Relaxed structures: amorphous SiO2/HfO2 with an oxide layer of 75% B and 25% Mg

Each slab has the added oxide between SiO2 below and HfO2 above. Learned potentials melted, quenched and relaxed it. DFT then relaxed only its middle, for up to 12 steps.

A slab (B6Hf24Mg2O107Si24), relaxed in r2SCAN:
163
Lattice="10.5 0 0 0 10.5 0 0 0 28" pbc="T T F"
O 8.869 8.301 5.061
O 10.175 5.834 5.182
O 0.759 0.532 5.318
O 6.502 7.397 5.308
O 6.655 10.052 5.311
O 6.299 2.237 5.447
O 0.396 3.266 5.364
O 8.28 4 5.462
O 0.887 8.255 5.622
Si 10.03 7.358 5.748
Si 7.415 8.677 5.705
Si 9.808 4.388 5.856
O 5.803 4.938 5.86
Si 6.811 3.659 6.054
Si 0.844 1.93 6.169
Si 6.358 0.833 6.292
Si 0.954 9.727 6.304
Si 6.037 6.415 6.503
O 2.39 1.992 6.732
O 4.859 0.7 7.008
O 2.43 9.941 6.972
O 4.779 7.23 7.145
O 7.738 0.859 7.19
O 9.678 7.114 7.312
O 7.6 8.695 7.347
O 10.159 9.803 7.326
Si 3.263 0.778 7.442
O 10.222 1.77 7.368
O 9.866 4.404 7.471
O 6.827 3.411 7.65
O 7.197 6.24 7.662
Si 9.21 0.554 7.837
Si 8.287 7.394 8.08
O 2.878 5.903 8.212
O 4.265 3.652 8.469
Si 3.914 7.117 8.488
Si 5.831 3.265 8.944
O 1.559 3.743 8.957
Si 10.441 4.152 8.982
Si 3.002 4.479 9.018
O 3.137 8.447 8.971
O 3.206 0.65 9.066
O 8.915 0.158 9.354
O 8.461 7.928 9.605
O 5.857 1.877 9.681
O 9.498 3.013 9.68
O 4.94 6.731 9.669
Si 3.047 9.759 9.892
O 6.2 4.445 10.03
O 10.453 5.385 10.076
Si 8.628 9.386 10.322
O 3.591 4.694 10.581
Si 5.101 5.446 10.632
O 1.761 9.8 10.827
O 4.303 9.725 10.971
Mg 5.118 1.08 11.188
O 0.351 1.508 11.247
Si 9.561 2.512 11.239
O 7.319 9.816 11.211
O 9.852 9.444 11.359
Si 0.123 5.241 11.727
Si 0.573 10.455 11.729
O 8.299 1.691 11.851
O 9.767 3.875 12.102
O 5.59 5.958 12.068
O 4.078 7.751 12.248
B 3.949 9.094 12.2
O 3.469 1.54 12.252
Mg 2.717 3.334 12.289
O 1.627 5.011 12.268
O 10.038 6.624 12.404
Si 7.64 0.329 12.471
B 5.04 6.947 12.82
O 6.13 0.703 13.035
O 3.513 9.838 13.222
O 0.753 0.029 13.305
B 3.601 0.735 13.339
O 4.046 4.291 13.45
B 10.464 6.979 13.661
O 8.366 10.125 13.671
O 5.412 7.083 14.098
O 1.59 3.159 14.155
O 10.453 8.204 14.291
O 6.264 3.926 14.424
O 4.148 1.139 14.541
B 4.968 4.303 14.506
Hf 2.346 4.999 14.48
O 0.541 6.011 14.451
Si 5.67 0.539 14.704
Hf 9.961 10.287 14.829
O 9.306 1.784 14.997
O 5.647 9.482 15.135
O 7.592 7.684 15.319
Si 6.009 7.916 15.341
O 2.678 6.863 15.517
Hf 7.65 3.082 15.612
O 6.596 1.376 15.673
O 4.331 4.769 15.661
Hf 0.485 2.756 15.771
O 0.885 0.743 16.021
Hf 0.787 7.398 16.151
O 9.462 3.952 16.367
O 1.799 4.459 16.398
O 9.43 6.603 16.448
B 8.483 7.724 16.404
O 9.227 9.051 16.522
O 5.372 7.29 16.72
Hf 3.644 6.056 17.131
O 7.131 4.002 17.212
O 1.439 9.01 17.181
O 7.821 7.481 17.719
O 1.155 2.511 17.834
O 1.6 6.471 17.811
Hf 8.447 5.335 17.873
Hf 1.388 0.527 17.995
Hf 1.425 4.397 18.429
O 3.814 7.546 18.584
Hf 8.864 9.076 18.671
Hf 5.872 7.591 18.833
O 10.213 0.11 18.931
O 3.288 4.892 18.873
O 10.107 4.973 19.011
Hf 1.883 8.187 19.026
O 2.845 10.144 19.01
O 6.745 5.77 19.06
O 10.348 7.964 19.121
O 6.843 9.333 19.104
O 1.542 1.428 20.677
O 5.046 1.423 20.676
O 8.55 1.427 20.681
O 1.546 6.678 20.689
O 5.048 6.673 20.686
O 8.553 6.676 20.685
O 5.045 4.147 20.875
O 8.551 4.15 20.88
O 1.549 4.151 20.885
O 1.55 9.398 20.877
O 5.051 9.396 20.871
O 8.554 9.399 20.874
Hf 3.3 0.013 21.157
Hf 6.802 0.014 21.16
Hf 10.301 0.018 21.163
Hf 3.299 5.265 21.172
Hf 6.798 5.264 21.166
Hf 10.3 5.267 21.173
Hf 1.547 2.675 22.267
Hf 5.046 2.676 22.262
Hf 8.548 2.678 22.267
Hf 1.55 7.932 22.272
Hf 5.051 7.93 22.267
Hf 8.553 7.93 22.267
O 3.296 1.382 22.628
O 6.797 1.383 22.633
O 10.298 1.385 22.637
O 3.3 6.637 22.643
O 6.803 6.634 22.637
O 10.3 6.637 22.647
O 3.3 3.824 22.7
O 6.795 3.824 22.69
O 10.297 3.827 22.699
O 3.303 9.079 22.69
O 6.801 9.076 22.688
O 10.301 9.081 22.695

A slab (B6Hf24Mg2O107Si24), relaxed in r2SCAN:
163
Lattice="10.5 0 0 0 10.5 0 0 0 28" pbc="T T F"
O 4.819 0.511 5.001
O 2.461 5.691 5.165
O 5.513 8.206 5.153
O 10.147 10.12 5.241
O 2.208 0.648 5.329
O 5.112 5.533 5.342
O 7.657 6.452 5.306
O 1.726 8.403 5.268
O 7.354 10.024 5.269
O 3.628 3.132 5.355
O 10.402 6.494 5.535
Si 5.764 9.775 5.596
Si 3.611 1.467 5.678
Si 6.106 6.777 5.745
Si 1.202 9.896 5.748
Si 3.704 4.766 5.768
Si 1.471 6.856 5.803
Si 8.765 9.824 6.086
Si 8.962 6.721 6.277
O 8.879 8.307 6.682
O 5.441 9.821 7.204
O 8.666 0.412 7.276
O 3.866 1.414 7.278
O 8.414 3.063 7.423
O 3.632 4.993 7.388
O 1.766 6.825 7.412
O 6.324 6.992 7.35
O 1.096 9.805 7.352
O 8.94 5.704 7.557
Si 5.03 0.634 8.095
O 6.371 1.542 8.145
Si 7.987 1.631 8.072
Si 3.048 6.274 8.233
Si 8.961 4.293 8.353
O 4.09 7.516 8.431
O 0.04 3.918 8.714
Si 5.652 7.253 8.741
Si 0.723 9.669 8.91
O 0.65 0.674 9.517
O 8.608 1.568 9.548
O 6.454 8.393 9.542
O 9.806 9.044 9.458
O 4.448 0.227 9.551
O 2.603 5.718 9.648
O 5.699 5.862 9.56
O 1.845 8.791 9.691
O 8.217 4.32 9.811
Si 0.774 3.799 10.164
O 2.385 3.518 10.272
Si 9.892 1.185 10.421
B 3.095 4.691 10.422
O 0.054 2.585 10.98
O 10.068 7.101 11.072
Si 9.62 8.753 11.083
Si 5.459 5.803 11.165
Si 6.546 8.475 11.172
Si 4.469 10.488 11.164
O 6.646 2.679 11.308
O 4.104 4.903 11.292
O 0.603 5.004 11.315
Si 1.974 8.624 11.308
Si 7.694 3.957 11.353
B 0.682 6.42 11.358
O 9.357 0.13 11.528
O 8.093 8.433 11.615
O 5.896 9.869 11.606
O 1.881 7.034 11.716
O 5.488 7.339 11.703
O 3.268 9.503 11.694
O 6.741 5.175 11.846
O 4.46 1.37 11.977
O 0.581 9.171 12.008
O 8.726 3.776 12.518
Si 5.744 2.188 12.559
Mg 0.012 3.542 12.888
O 4.989 3.437 13.294
O 0.581 1.696 13.395
Mg 10.181 10.488 13.378
O 6.636 1.441 13.709
B 1.592 2.192 14.113
O 1.541 3.567 14.366
B 5.021 4.044 14.492
O 9.373 8.575 14.518
O 2.643 1.423 14.555
O 6.279 6.943 14.742
O 4.148 5.068 14.796
O 10.2 0.058 15.453
O 5.844 3.604 15.508
Hf 8.02 7.27 15.52
B 10.01 9.201 15.536
Hf 6.412 1.75 15.642
O 4.753 0.794 16.02
Si 3.21 1.228 16.044
Hf 2.47 4.54 15.961
O 9.462 6.012 15.961
O 1.974 6.417 16.102
Hf 5.18 6.374 16.285
O 0.022 8.639 16.721
O 3.034 2.605 16.936
O 7.727 8.643 16.872
O 2.245 0.288 16.951
O 7.753 1.802 17.055
O 6.938 5.866 17.061
O 4.763 8.09 17.134
Hf 0.322 6.58 17.245
O 0.903 4.495 17.351
O 3.936 5.056 17.4
Hf 0.247 0.167 17.51
O 0.089 2.152 17.787
B 0.388 3.533 18.302
O 9.235 6.912 18.633
O 9.141 0.028 18.728
Hf 2.65 1.491 18.838
Hf 8.483 2.131 18.828
O 9.537 3.933 18.796
Hf 7.848 5.424 18.808
Hf 8.12 8.726 18.801
Hf 4.81 8.867 18.944
O 4.03 0.192 19.026
Hf 2.973 5.712 19.018
O 1.366 6.796 19.096
O 6.534 9.938 19.246
O 1.277 0.148 19.289
O 1.499 3.399 19.306
O 7.015 3.515 19.273
O 6.772 7.12 19.375
O 4.131 7.063 19.559
O 2.689 1.735 20.951
O 7.941 1.735 20.969
O 2.684 5.233 20.95
O 7.936 5.239 20.968
O 2.69 8.748 20.952
O 7.945 8.745 20.969
O 0.159 1.735 21.155
O 5.415 1.737 21.161
O 0.156 5.234 21.151
O 5.411 5.239 21.155
O 0.162 8.737 21.157
O 5.416 8.74 21.16
Hf 1.272 3.485 21.434
Hf 1.271 6.986 21.433
Hf 1.276 10.487 21.437
Hf 6.526 3.488 21.451
Hf 6.526 6.988 21.452
Hf 6.531 10.488 21.454
Hf 3.936 1.736 22.542
Hf 3.934 5.236 22.539
Hf 3.938 8.74 22.54
Hf 9.193 1.733 22.552
Hf 9.19 5.233 22.551
Hf 9.195 8.735 22.552
O 2.641 3.488 22.908
O 7.895 3.486 22.925
O 2.642 6.989 22.902
O 7.896 6.988 22.925
O 2.645 10.492 22.912
O 7.899 10.487 22.93
O 5.081 3.49 22.969
O 10.338 3.484 22.969
O 5.081 6.987 22.97
O 10.338 6.981 22.967
O 5.085 10.487 22.974
O 10.342 10.484 22.972

A slab (B6Hf24Mg2O107Si24), relaxed in r2SCAN:
163
Lattice="10.5 0 0 0 10.5 0 0 0 29" pbc="T T F"
O 3.032 5.545 5.483
O 1.016 7.548 5.518
O 3.666 2.724 5.56
O 10.329 9.98 5.708
O 8.821 7.913 5.784
O 4.324 0.111 5.944
O 6.169 8.656 5.908
O 1.853 0.997 6.091
O 6.963 6.157 6.148
O 3.54 8.05 6.146
O 9.912 2.078 6.205
Si 3.625 4.202 6.25
Si 2.386 6.914 6.165
Si 10.304 8.427 6.186
Si 3.38 1.358 6.412
Si 0.332 0.782 6.527
Si 7.364 7.682 6.452
Si 4.714 9.126 6.489
O 7.902 3.769 6.636
O 5.187 4.408 6.617
O 10.488 4.592 6.928
Si 6.7 4.818 6.994
Si 9.413 3.357 7.072
O 2.556 3.998 7.473
O 1.871 6.428 7.649
O 10.494 8.426 7.817
Si 1.29 4.928 7.885
O 3.558 1.579 8.018
O 0.295 0.471 8.13
O 7.48 7.823 8.051
O 4.841 9.188 8.091
O 9.469 2.91 8.633
O 6.757 5.049 8.605
Si 10.331 9.633 8.906
O 4.723 3.605 9.233
O 8.756 9.797 9.25
Si 4.365 2.013 9.344
O 5.583 0.902 9.395
O 0.873 4.603 9.403
Si 7.836 8.485 9.467
Si 5.222 9.806 9.531
Si 10.071 3.755 9.889
Si 6 4.381 9.891
O 6.46 8.971 10.161
O 0.645 9.337 10.244
O 8.74 7.47 10.339
O 9.059 4.855 10.529
O 3.965 9.7 10.558
O 3.548 1.774 10.737
O 6.678 3.181 10.791
O 5.737 5.611 10.934
O 10.463 2.652 10.967
Si 9.085 6.258 11.345
Si 3.42 0.365 11.555
Si 0.549 9.867 11.772
O 1.907 0.167 12.022
O 9.818 0.368 12.06
O 0.048 6.356 12.068
Si 9.851 1.972 12.293
Si 6.84 2.919 12.403
O 7.889 6.265 12.421
Si 6.338 5.789 12.454
O 8.379 2.53 12.635
B 0.819 7.3 12.684
O 0.381 8.591 12.733
O 4.21 0.29 12.956
O 6.007 1.767 13.15
O 6.355 4.295 13.098
O 2.063 7.046 13.242
O 5.506 6.849 13.34
O 0.302 2.412 13.501
B 5.09 0.951 13.737
B 2.474 6.202 14.212
O 1.738 5.139 14.635
O 8.233 10.312 14.781
O 9.415 5.044 14.886
B 8.429 9.075 14.859
Hf 0.195 3.595 15.008
O 3.645 6.364 15.019
Si 5.294 6.84 14.982
O 8.689 7.842 14.96
O 5.051 0.781 15.103
O 6.275 5.64 15.494
O 5.744 8.118 15.837
O 2.09 3.026 15.949
Hf 8.129 6.045 15.976
O 9.482 2.493 16.154
O 3.13 9.464 16.182
Si 4.171 0.157 16.342
Mg 8.162 1.024 16.305
Hf 2.55 5.037 16.613
B 2.132 2.048 16.92
O 3.346 1.394 17.108
O 1.689 6.733 17.183
O 0.805 4.467 17.64
O 8.466 4.83 17.551
O 4.154 5.057 17.65
O 7.995 7.368 17.6
O 5.169 10.367 17.602
O 1.05 1.795 17.678
O 8.03 10.055 17.653
Hf 2.471 8.443 17.862
O 0.767 9.51 17.941
Hf 6.233 8.466 17.986
Hf 9.761 3.174 18.11
O 7.681 2.385 18.205
O 4.384 7.779 18.15
Mg 9.54 8.594 18.274
B 6.72 2.872 19.113
Hf 0.98 0.492 19.348
Hf 8.095 5.866 19.281
O 9.852 6.919 19.322
Hf 7.967 0.508 19.418
Hf 4.247 0.727 19.431
O 9.755 1.651 19.426
Hf 1.007 5.721 19.37
Hf 4.237 6.067 19.374
O 6.269 6.779 19.369
O 6.031 1.8 19.64
O 6.606 4.125 19.617
O 2.466 7.112 19.576
O 2.827 9.697 19.596
O 2.648 1.694 19.727
O 9.715 4.378 19.809
O 6.357 9.597 19.765
O 2.71 4.606 19.855
O 9.582 9.72 19.883
O 0.967 0.286 21.457
O 4.474 0.288 21.452
O 7.977 0.282 21.461
O 0.963 5.534 21.457
O 4.473 5.533 21.453
O 7.969 5.532 21.457
O 0.968 3.009 21.646
O 4.471 3.012 21.646
O 7.968 3.005 21.646
O 0.972 8.261 21.649
O 4.476 8.263 21.637
O 7.978 8.258 21.649
Hf 2.718 4.129 21.939
Hf 6.222 4.129 21.941
Hf 9.717 4.128 21.939
Hf 2.725 9.38 21.935
Hf 6.228 9.381 21.935
Hf 9.725 9.381 21.946
Hf 0.97 1.544 23.038
Hf 4.472 1.546 23.036
Hf 7.97 1.544 23.042
Hf 0.969 6.795 23.038
Hf 4.471 6.798 23.03
Hf 7.971 6.793 23.039
O 2.726 0.257 23.403
O 6.222 0.257 23.405
O 9.725 0.256 23.418
O 2.719 5.509 23.403
O 6.222 5.507 23.409
O 9.719 5.504 23.409
O 2.719 2.697 23.466
O 6.219 2.698 23.47
O 9.718 2.696 23.467
O 2.725 7.948 23.46
O 6.22 7.948 23.461
O 9.722 7.946 23.474

A slab (B6Hf24Mg2O107Si24), relaxed in r2SCAN:
163
Lattice="10.5 0 0 0 10.5 0 0 0 29" pbc="T T F"
O 9.397 2.346 5.434
O 8.346 4.826 5.441
O 0.727 4.237 5.467
Si 9.644 3.925 5.835
O 1.41 1.772 5.903
O 10.32 10.194 5.924
O 6.551 6.678 6.047
O 3.377 3.662 6.111
Si 10.37 1.303 6.22
Si 1.814 3.294 6.314
O 2.364 9.515 6.428
Si 7.235 5.285 6.557
O 6.019 4.172 6.702
O 4.699 8.564 6.653
Si 0.819 9.331 6.879
O 4.219 6.012 6.972
Si 5.361 7.169 7.039
Si 4.443 4.417 7.095
O 0.429 7.787 7.208
O 9.6 4.135 7.422
Si 3.451 9.07 7.557
O 9.992 1.498 7.801
O 1.483 3.366 7.912
O 7.773 5.666 8.067
O 2.749 7.837 8.394
O 0.869 9.965 8.379
Si 0.24 4.218 8.541
O 4.112 3.984 8.619
Si 1.226 7.245 8.556
O 5.928 7.349 8.567
O 4.053 10.207 8.56
O 0.948 5.666 8.652
Si 10.428 0.563 9.055
Si 7.181 6.602 9.251
O 9.011 10.482 9.562
O 6.327 0.56 9.822
O 9.899 3.793 9.849
O 8.201 7.669 9.938
O 0.657 7.809 9.932
Si 4.861 10.347 10
O 0.727 1.292 10.219
Si 3.601 4.121 10.151
O 6.645 5.614 10.418
Si 7.804 0.465 10.531
O 2.2 3.387 10.542
O 3.376 5.689 10.567
O 3.758 0.712 10.817
O 5.136 9.088 11.016
O 8.237 1.961 11.063
Si 9.207 3.274 11.233
O 4.682 3.507 11.23
Si 1.289 2.312 11.34
Si 0.872 8.145 11.48
Si 8.369 8.232 11.493
O 1.781 9.474 11.597
O 7.747 9.743 11.612
Si 7.221 5.547 11.932
Si 2.838 0.125 12.03
O 8.421 4.467 11.959
O 9.884 8.361 12.027
O 0.022 2.941 12.121
Si 3.074 6.269 12.065
O 1.587 6.864 12.195
O 7.674 7.035 12.351
O 2.068 1.473 12.482
O 4.133 7.346 12.524
Si 4.86 8.784 12.634
Si 4.766 4.072 12.738
O 6.055 5.013 12.914
O 3.363 4.944 13.037
O 3.813 9.959 13.121
O 5.998 8.701 13.732
O 4.677 3.032 13.97
O 0.445 9.989 14.796
B 9.851 0.347 14.877
O 8.61 10.417 14.863
Mg 3.046 4.195 14.997
O 10.126 1.737 15.087
B 0.933 2.153 15.235
B 5.404 3.205 15.221
O 1.949 1.232 15.346
O 6.576 2.562 15.35
O 8.114 7.079 15.292
Mg 7.008 0.649 15.445
O 1.273 3.462 15.36
B 1.581 10.389 15.454
O 4.583 6.806 15.604
Hf 6.291 7.932 15.621
B 8.212 5.803 15.706
O 9.308 4.97 15.954
O 7.025 5.096 15.952
O 2.416 5.737 15.984
O 4.727 3.956 16.119
O 2.245 9.625 16.335
B 3.48 6.487 16.391
O 6.006 9.764 16.366
Hf 8.018 3.404 16.853
Hf 0.707 4.691 17.045
O 7.557 1.3 17.346
O 6.635 7.18 17.599
Hf 5.607 5.322 17.673
O 3.732 6.661 17.732
O 3.81 1.387 17.791
O 0.362 6.381 17.816
O 9.796 3.328 17.871
O 0.341 0.745 18.004
Hf 5.563 0.285 18.217
Hf 2.312 10.44 18.157
O 7.054 4.123 18.299
Hf 8.87 0.13 18.385
O 1.741 3.609 18.531
O 9.293 8.726 18.66
O 4.164 9.438 18.691
O 4.491 4.339 18.95
O 7.048 9.736 19.105
O 1.763 8.851 19.196
Hf 0.333 2.37 19.368
Hf 3.73 2.675 19.426
Hf 0.233 7.458 19.414
Hf 7.365 7.755 19.415
Hf 3.573 7.634 19.487
O 2.049 1.326 19.88
O 9.127 1.271 19.911
O 5.326 1.441 19.858
O 5.5 6.838 19.87
O 1.999 6.486 20.014
O 8.921 6.578 19.965
O 0.222 2.572 21.574
O 3.728 2.568 21.572
O 7.228 2.57 21.573
O 0.22 7.824 21.586
O 3.727 7.82 21.584
O 7.228 7.822 21.585
O 0.229 0.044 21.773
O 3.729 0.041 21.77
O 7.23 0.042 21.773
O 0.23 5.297 21.78
O 3.73 5.295 21.776
O 7.231 5.295 21.777
Hf 1.979 1.157 22.055
Hf 5.481 1.156 22.055
Hf 8.979 1.16 22.058
Hf 1.979 6.41 22.069
Hf 5.481 6.408 22.069
Hf 8.979 6.413 22.073
Hf 0.23 3.821 23.161
Hf 3.73 3.819 23.158
Hf 7.231 3.819 23.16
Hf 0.228 9.076 23.168
Hf 3.729 9.075 23.164
Hf 7.229 9.075 23.167
O 1.978 2.527 23.526
O 5.479 2.526 23.527
O 8.978 2.527 23.533
O 1.977 7.78 23.539
O 5.478 7.779 23.541
O 8.977 7.781 23.547
O 1.983 4.967 23.592
O 5.48 4.966 23.591
O 8.981 4.968 23.593
O 1.98 10.222 23.586
O 5.478 10.222 23.587
O 8.98 10.224 23.589

A slab (B6Hf24Mg2O107Si24), relaxed in r2SCAN:
163
Lattice="10.5 0 0 0 10.5 0 0 0 29" pbc="T T F"
O 9.19 0.723 5.518
O 6.332 1.3 5.497
O 3.861 0.31 5.66
O 1.359 10.039 5.744
O 3.289 8.157 5.924
O 3.444 5.372 6.077
Si 7.74 1.018 6.271
Si 2.856 9.693 6.306
Si 10.483 0.13 6.389
Si 4.929 1.329 6.351
O 4.402 2.863 6.431
Si 3.821 6.833 6.703
O 5.456 6.79 6.72
Si 3.469 4.04 7.026
O 7.414 4.981 6.99
O 1.947 3.514 7.076
O 8.003 7.577 7.086
O 7.447 10.14 7.053
O 9.841 3.925 7.224
O 0.426 1.409 7.259
O 7.867 2.301 7.258
O 9.927 9.384 7.262
Si 6.879 6.454 7.415
Si 0.567 2.962 7.65
Si 8.284 3.799 7.686
Si 8.409 9.022 7.691
O 5.157 0.792 7.884
O 3.045 9.826 7.937
O 3.082 6.84 8.181
O 3.98 4.497 8.531
O 5.314 8.679 8.704
Si 4.472 10.071 8.71
O 6.716 6.516 9.034
O 0.556 2.949 9.268
O 8.104 3.951 9.277
O 8.279 9.181 9.283
Si 3.425 5.795 9.356
Si 5.762 7.534 9.845
O 2.085 5.2 10.051
O 3.705 10.186 10.21
O 4.486 6.598 10.317
Si 1.469 3.719 10.404
O 0.89 0.071 10.535
O 6.558 0.304 10.692
Si 8.293 3.285 10.736
Si 7.631 9.555 10.712
O 2.67 2.727 10.845
O 9.289 1.981 10.898
O 6.633 8.269 11.02
Si 2.324 9.917 11.074
O 6.829 2.849 11.233
Si 10.137 0.674 11.449
O 2.051 8.299 11.375
O 8.699 4.626 11.546
O 8.952 10.014 11.581
Si 6.217 1.474 11.787
O 0.655 3.978 11.774
O 0.124 6.527 11.922
O 4.685 1.816 12.123
Si 3.404 2.753 12.289
Si 10.054 5.054 12.275
O 2.569 0.026 12.549
Si 1.344 7.398 12.526
O 3.688 4.262 12.784
O 0.369 1.008 12.862
O 6.854 0.953 13.171
B 1.734 0.834 13.348
O 2.341 6.447 13.389
O 2.394 2.231 13.484
O 8.742 8.135 13.572
O 0.665 8.414 13.664
O 9.75 4.919 13.847
O 8.326 2.669 13.853
B 9.832 8.853 13.935
Si 3.248 5.236 14.014
B 7.634 1.502 14.139
Si 8.669 4.03 14.678
O 4.566 5.768 14.714
O 6.743 7.49 14.695
B 8.083 7.593 14.662
O 1.819 0.507 14.807
O 9.811 9.904 14.775
O 7.31 4.753 15.102
O 2.42 4.375 15.211
O 7.723 0.886 15.33
Mg 1.181 9.271 15.494
Hf 1.994 2.345 15.623
O 8.886 7.193 15.726
Hf 6.097 6.08 15.941
O 9.505 3.673 16.023
Hf 9.258 0.441 16.489
O 0.527 1.614 16.879
O 2.384 9.14 17.044
O 3.297 2.577 17.126
O 10.285 9.231 17.05
Mg 3.042 4.733 17.155
O 4.429 6.164 17.262
O 6.849 7.546 17.361
O 4.351 10.466 17.494
O 8.212 1.877 17.664
Hf 8.924 7.625 17.661
B 3.036 10.103 17.667
Hf 8.846 3.88 17.847
O 6.829 4.437 17.758
O 0.666 7.132 17.853
O 8.003 9.79 17.887
Hf 6.034 9.322 18.005
O 0.503 3.976 18.292
O 9.114 5.759 18.568
O 2.388 0.312 18.708
Hf 0.87 9.067 18.797
B 6.044 4.357 18.882
Hf 4.243 1.657 18.994
Hf 0.811 2.052 18.964
O 2.574 5.402 19.006
O 10.129 0.337 19.11
O 6.099 0.487 19.235
Hf 4.137 6.688 19.175
Hf 8.137 0.897 19.346
Hf 0.645 5.837 19.267
O 5.69 3.065 19.375
O 5.488 8.298 19.518
O 9.346 2.751 19.645
O 5.609 5.404 19.574
O 9.681 8.234 19.606
O 2.59 2.683 19.673
O 2.475 8.095 19.651
O 0.709 1.611 21.252
O 4.206 1.612 21.254
O 7.708 1.611 21.253
O 0.71 6.862 21.257
O 4.207 6.861 21.258
O 7.705 6.863 21.257
O 0.707 4.133 21.445
O 4.207 4.134 21.45
O 7.708 4.134 21.448
O 0.707 9.383 21.448
O 4.21 9.386 21.447
O 7.706 9.383 21.451
Hf 2.456 3.016 21.738
Hf 5.957 3.017 21.738
Hf 9.457 3.015 21.738
Hf 2.458 8.266 21.741
Hf 5.956 8.265 21.744
Hf 9.457 8.265 21.742
Hf 7.708 0.349 22.836
Hf 0.708 0.35 22.834
Hf 4.209 0.35 22.835
Hf 0.708 5.599 22.836
Hf 4.207 5.6 22.839
Hf 7.707 5.6 22.837
O 2.456 1.64 23.21
O 5.958 1.634 23.205
O 9.457 1.635 23.206
O 2.457 6.89 23.213
O 5.954 6.885 23.213
O 9.457 6.886 23.211
O 2.454 4.448 23.264
O 5.958 4.444 23.267
O 9.458 4.446 23.265
O 2.459 9.7 23.263
O 5.956 9.694 23.272
O 9.458 9.696 23.268

A slab (B6Hf24Mg2O107Si24), relaxed in r2SCAN:
163
Lattice="10.5 0 0 0 10.5 0 0 0 29" pbc="T T F"
O 3.067 4.83 5.449
O 4.667 7.1 5.517
O 5.625 4.54 5.568
O 2.52 8.545 5.644
O 5.421 1.825 5.829
O 1.335 2.779 5.858
O 0.708 10.421 5.901
Si 4.436 5.567 5.963
O 0.04 7.7 5.978
O 4.965 9.688 5.961
O 9.241 5.176 6.089
O 3.071 0.876 6.35
O 7.597 3.036 6.328
Si 4.02 8.399 6.253
Si 5.995 3.208 6.433
Si 1.106 8.886 6.361
Si 1.522 1.25 6.464
Si 2.011 4.146 6.49
Si 4.64 0.647 6.595
Si 10.241 6.297 6.756
O 1.077 5.396 6.944
Si 8.636 4.002 7.058
O 4.352 5.691 7.583
O 9.753 3.099 7.799
O 2.792 3.655 7.844
O 3.855 8.33 7.883
O 1.115 1.322 8.009
O 5.402 3.393 7.958
O 1.316 8.785 7.988
O 5.012 0.699 8.179
O 7.817 4.798 8.214
O 9.558 6.74 8.176
Si 4.153 4.334 8.442
Si 10.461 2.067 8.817
Si 2.661 8.774 8.905
Si 8.626 5.834 9.144
O 9.546 0.889 9.475
O 3.006 10.207 9.542
Si 4.388 0.54 9.66
O 0.722 2.82 10.033
O 4.136 4.796 9.988
O 9.557 4.921 10.101
O 7.711 6.753 10.101
O 2.283 7.765 10.107
O 4.017 1.969 10.345
O 5.319 10.254 10.745
O 0.319 9.367 10.847
Si 9.777 0.121 10.898
Si 1.153 8.038 11.256
O 8.377 9.994 11.35
Si 4.519 5.127 11.539
O 0.303 6.691 11.505
Si 0.675 2.619 11.633
Si 9.956 5.32 11.618
O 6.049 5.576 11.715
Si 7.364 6.485 11.678
O 10.263 1.302 11.933
Si 3.712 2.281 11.923
O 2.135 2.325 12.239
O 3.635 6.322 12.184
O 4.333 3.715 12.314
O 0.155 4.02 12.281
O 8.574 5.663 12.391
O 7.201 7.889 12.429
Si 5.145 10.212 12.374
O 1.925 8.303 12.643
Si 7.835 9.35 12.73
O 4.329 1.059 12.802
O 4.429 8.845 12.848
Si 3.348 7.661 13.068
O 6.566 10.275 13.138
O 9.038 9.287 13.773
O 3.264 7.33 14.648
O 2.069 5.219 14.816
B 9.824 9.384 14.9
O 0.268 10.369 14.989
B 2.657 4.084 15.313
O 4.017 3.984 15.385
B 2.575 6.382 15.397
O 8.495 4.075 15.545
O 7.643 0.172 15.884
O 1.975 3.012 15.891
O 9.723 8.435 15.874
Mg 8.026 2.121 16.001
O 3.179 0.715 16.055
Hf 1.142 1.131 16.177
B 9.194 4.907 16.16
O 6.14 8.806 16.39
B 7.289 9.607 16.545
Mg 4.489 9.877 16.551
O 9.944 2.135 16.695
Hf 4.156 2.459 16.654
O 6.168 2.523 16.685
O 2.415 6.583 16.706
O 9.875 5.78 16.799
Hf 9.598 7.688 17.666
O 7.965 9.064 17.714
O 0.893 0.6 18.12
O 4.892 0.736 18.064
O 4.16 8.702 18.067
O 4.662 6.186 18.201
Hf 6.103 7.628 18.194
O 7.862 6.542 18.32
O 0.97 8.187 18.254
O 8.048 1.065 18.466
O 4.155 3.294 18.461
Hf 2.774 7.265 18.534
O 8.356 3.521 18.617
Hf 9.87 2.137 18.677
Hf 6.355 2.17 18.692
O 0.498 3.537 19.731
Hf 4.511 4.843 19.692
Hf 7.837 5.058 19.725
O 9.562 8.744 19.651
O 6.209 8.874 19.704
Hf 0.984 9.79 19.721
Hf 7.981 9.977 19.712
Hf 4.307 10.106 19.717
O 6.241 3.726 19.944
O 2.692 8.715 20.042
O 2.754 5.889 20.096
O 2.68 0.714 20.217
O 9.786 0.768 20.245
O 6.141 6.165 20.232
O 6.137 0.835 20.266
O 9.877 5.583 20.267
B 0.343 4.602 20.492
O 7.925 10.074 21.849
O 0.927 4.825 21.852
O 4.424 4.823 21.854
O 7.924 4.824 21.852
O 0.925 10.075 21.851
O 4.424 10.073 21.852
O 0.927 2.102 22.045
O 4.426 2.101 22.046
O 7.925 2.101 22.045
O 0.926 7.352 22.046
O 4.426 7.35 22.049
O 7.926 7.351 22.045
Hf 2.675 0.988 22.336
Hf 6.175 0.988 22.335
Hf 9.676 0.989 22.334
Hf 2.675 6.237 22.338
Hf 6.175 6.237 22.337
Hf 9.676 6.238 22.336
Hf 0.926 3.573 23.435
Hf 4.426 3.573 23.436
Hf 7.926 3.573 23.436
Hf 0.926 8.825 23.436
Hf 4.427 8.823 23.436
Hf 7.926 8.824 23.433
O 2.673 4.868 23.812
O 6.175 4.869 23.811
O 9.675 4.867 23.809
O 2.673 10.119 23.809
O 6.176 10.119 23.808
O 9.674 10.118 23.806
O 2.677 2.426 23.86
O 6.176 2.428 23.86
O 9.675 2.426 23.859
O 2.676 7.677 23.861
O 6.177 7.679 23.859
O 9.676 7.677 23.86
